Relaxed point defects in GaRhNb6 (Pm-3)

Each is one defect in a periodic cell, named by the atoms that it adds and removes. Nearby atoms may have rearranged, and its site needn't be the most stable one. Unless it was free, the lattice is the bulk crystal's, which may come from another functional.

One Ga vacancy (Ga7Nb48Rh8), relaxed in r2SCAN:
63
Lattice="10.3055 0 0 0 10.3055 0 0 0 10.3055" pbc="T T T"
Nb 2.576 3.861 0.016
Nb 7.73 3.861 0.016
Ga 0 5.147 0.008
Ga 5.153 5.164 0.006
Nb 0 7.712 1.246
Nb 0 2.554 1.299
Nb 5.153 2.583 1.303
Nb 5.153 7.729 1.299
Rh 2.575 2.572 2.58
Rh 7.732 2.572 2.58
Nb 1.29 5.165 2.594
Nb 3.83 5.16 2.573
Nb 6.476 5.16 2.573
Nb 9.016 5.165 2.594
Rh 2.592 7.722 2.578
Rh 7.715 7.722 2.578
Nb 1.296 10.267 2.579
Nb 3.85 10.304 2.567
Nb 6.456 10.304 2.567
Nb 9.011 10.267 2.579
Nb 0 2.587 3.847
Nb 5.153 2.59 3.833
Nb 5.153 7.722 3.837
Nb 0 7.713 3.883
Ga 5.153 0.002 5.136
Nb 2.576 1.303 5.145
Nb 7.73 1.303 5.145
Ga 5.153 5.157 5.148
Ga 0 10.287 5.141
Nb 2.569 3.851 5.157
Nb 7.737 3.851 5.157
Ga 0 5.176 5.179
Nb 2.561 6.467 5.166
Nb 7.746 6.467 5.166
Nb 2.565 9.002 5.153
Nb 7.741 9.002 5.153
Nb 0 2.583 6.454
Nb 5.153 2.582 6.454
Nb 5.153 7.737 6.455
Nb 0 7.733 6.612
Nb 1.31 0.013 7.667
Nb 3.863 0.03 7.716
Nb 6.443 0.03 7.716
Nb 8.996 0.013 7.667
Rh 2.572 2.591 7.735
Rh 7.734 2.591 7.735
Nb 3.845 5.131 7.729
Nb 6.461 5.131 7.729
Nb 1.306 5.17 7.741
Nb 9 5.17 7.741
Rh 2.604 7.731 7.738
Rh 7.702 7.731 7.738
Nb 0 2.576 9.014
Nb 5.153 2.59 9.005
Nb 5.153 7.724 9.001
Ga 5.153 0.003 10.3
Nb 2.587 1.289 10.303
Nb 7.72 1.289 10.303
Nb 2.565 6.449 10.284
Nb 7.741 6.449 10.284
Nb 2.62 8.992 10.266
Nb 7.686 8.992 10.266
Nb 0 10.216 10.272
